Relaxed structures: Ta11Nb

One point defect at a time was put into Ta11Nb: Ta vacancy (site 2 of 5); Ta vacancy (site 3 of 5). The perfect cell has 36 atoms. Its lattice was held, and the atoms relaxed.

Ta11Nb (C2/m), relaxed in r2SCAN:
{"group": "C2/m", "cell": {"a": 4.667, "b": 14.012, "c": 6.624, "beta": 90.0}, "sites": [["Nb", "2c", 0, 0, 0.5], ["Ta", "2a", 0, 0, 0], ["Ta", "4g", 0, 0.3334, 0], ["Ta", "4h", 0, 0.3312, 0.5], ["Ta", "4i", 0.0002, 0.5, 0.7482], ["Ta", "8j", 0, 0.1658, 0.7502]]}

Ta11Nb (C2/m), relaxed in PBEsol:
{"group": "C2/m", "cell": {"a": 4.629, "b": 13.932, "c": 6.577, "beta": 90.0}, "sites": [["Nb", "2c", 0, 0, 0.5], ["Ta", "2a", 0, 0, 0], ["Ta", "4g", 0, 0.3333, 0], ["Ta", "4h", 0, 0.3316, 0.5], ["Ta", "4i", 0.0002, 0.5, 0.2514], ["Ta", "8j", 0.0001, 0.1659, 0.2499]]}

A neutral Ta vacancy (site 2 of 5) in Ta11Nb (C2/m), 36-atom cell, relaxed in r2SCAN:
35
Lattice="-4.6673 0 6.6243 7.0009 -7.0062 0 7.0009 7.0062 0" pbc="T T T"
Ta 6.975 -2.334 0.016
Ta 9.335 0.034 0
Ta 4.72 0.059 0.003
Ta 2.334 2.308 0
Ta 11.725 2.27 0.002
Ta 4.522 -2.334 1.576
Ta 2.334 -0.127 1.592
Ta 9.335 2.463 1.575
Ta 7.156 4.679 1.558
Ta 7.025 -4.672 1.689
Ta 9.318 -2.324 1.655
Ta 7.025 -0.008 1.702
Ta 11.652 0.001 1.675
Ta 4.649 2.323 1.668
Ta 4.693 4.645 3.182
Ta 4.648 -4.657 3.303
Ta 7.001 -2.362 3.312
Nb 0 -0.031 3.312
Nb 4.647 0.009 3.308
Nb 9.355 0.009 3.316
Ta 2.353 2.349 3.322
Ta 7.001 2.401 3.312
Ta 2.308 -2.361 3.443
Ta 2.35 0.001 4.949
Ta 6.977 -0.008 4.922
Ta -0.024 2.334 4.935
Ta 2.352 -4.684 4.957
Ta 4.684 -2.324 4.969
Ta -2.334 -0.127 5.033
Ta 4.667 2.463 5.049
Ta 2.479 4.672 5.048
Ta -0.156 -2.327 5.066
Ta 2.28 -6.947 6.621
Ta 2.277 2.27 6.622
Ta 0.026 4.672 6.609

A neutral Ta vacancy (site 2 of 5) in Ta11Nb (C2/m), 36-atom cell, relaxed in PBEsol:
35
Lattice="-4.6289 0 6.5766 6.9433 -6.9662 0 6.9433 6.9662 0" pbc="T T T"
Ta 4.682 -4.701 0.004
Ta 6.917 -2.322 0.015
Ta 9.258 0.027 0
Ta 4.676 0.05 0.005
Ta 2.314 2.301 0
Ta 4.504 -2.32 1.576
Ta 9.243 -2.311 1.646
Ta 2.313 -0.109 1.586
Ta 9.256 2.432 1.569
Ta 7.081 4.651 1.567
Ta 6.966 -4.644 1.673
Ta 6.966 -0.009 1.684
Ta 11.56 -0.001 1.666
Ta 4.614 2.312 1.659
Ta 4.651 4.623 3.176
Ta 4.613 -4.632 3.279
Ta 6.943 -2.344 3.288
Nb 0 -0.021 3.288
Nb 4.612 0.008 3.284
Nb 9.274 0.008 3.293
Ta 2.33 2.334 3.298
Ta 6.943 2.372 3.288
Ta 2.293 -2.343 3.4
Ta 2.33 -4.654 4.917
Ta 4.643 -2.311 4.931
Ta 2.327 -0.001 4.911
Ta 6.921 -0.009 4.893
Ta -0.022 2.322 4.903
Ta -0.137 -2.315 5.01
Ta -2.313 -0.109 4.99
Ta 4.631 2.432 5.008
Ta 2.44 4.646 5.001
Ta 2.267 -6.916 6.572
Ta 2.262 2.266 6.573
Ta 0.026 4.644 6.561

A neutral Ta vacancy (site 3 of 5) in Ta11Nb (C2/m), 36-atom cell, relaxed in r2SCAN:
35
Lattice="-4.6673 0 6.6243 7.0009 -7.0062 0 7.0009 7.0062 0" pbc="T T T"
Ta 4.667 -4.639 0
Ta 11.668 -2.332 0
Ta 0.021 0.012 0.002
Ta 4.667 -0.04 0
Ta 7.024 2.323 0.009
Ta 6.973 -2.33 0.139
Ta 7.017 -4.688 1.649
Ta 11.648 -0.01 1.632
Ta 4.639 2.326 1.62
Ta 4.509 -2.33 1.741
Ta 9.351 -2.326 1.657
Ta 2.336 -0.108 1.721
Ta 7.012 0 1.667
Ta 9.337 2.468 1.731
Ta 7.144 4.679 1.714
Ta 4.724 -4.702 3.317
Ta 6.97 -2.369 3.331
Nb -0.045 0.047 3.302
Nb 4.712 0.047 3.322
Nb 9.335 0.029 3.312
Ta 2.334 2.336 3.312
Ta 6.944 2.304 3.307
Ta 4.698 4.637 3.294
Ta 2.331 -4.538 4.893
Ta 0.159 -2.33 4.883
Ta 4.525 -2.327 4.91
Ta 2.331 -0.108 4.903
Ta -2.345 0 4.957
Ta 7.021 -0.01 4.993
Ta 0.028 2.326 5.004
Ta 4.652 2.319 4.976
Ta 2.317 4.68 4.968
Ta 4.695 4.676 6.486
Ta 4.644 -4.683 6.615
Ta 4.647 0.012 6.623

A neutral Ta vacancy (site 3 of 5) in Ta11Nb (C2/m), 36-atom cell, relaxed in PBEsol:
35
Lattice="-4.6289 0 6.5766 6.9433 -6.9662 0 6.9433 6.9662 0" pbc="T T T"
Ta 4.629 -4.621 0
Ta 11.572 -2.32 0
Ta 0.017 0.009 0.004
Ta 4.629 -0.027 0
Ta 6.962 2.314 0.009
Ta 6.921 -2.319 0.117
Ta 6.955 -4.656 1.634
Ta 9.272 -2.313 1.642
Ta 6.953 -0.001 1.648
Ta 11.553 -0.01 1.624
Ta 4.604 2.318 1.614
Ta 4.49 -2.318 1.711
Ta 2.318 -0.093 1.706
Ta 9.261 2.433 1.714
Ta 7.066 4.651 1.696
Ta 4.68 -4.673 3.294
Ta 6.913 -2.348 3.306
Nb -0.041 0.041 3.279
Nb 4.67 0.041 3.298
Nb 9.258 0.023 3.288
Ta 2.314 2.324 3.288
Ta 6.893 2.293 3.282
Ta 4.659 4.618 3.27
Ta 2.311 -4.533 4.862
Ta 0.138 -2.318 4.866
Ta 4.506 -2.315 4.881
Ta 2.31 -0.093 4.87
Ta -2.324 -0.001 4.928
Ta 4.617 2.31 4.943
Ta 2.3 4.654 4.935
Ta 6.962 -0.01 4.953
Ta 0.025 2.318 4.962
Ta 4.651 4.647 6.46
Ta 4.61 -4.652 6.567
Ta 4.612 0.009 6.573
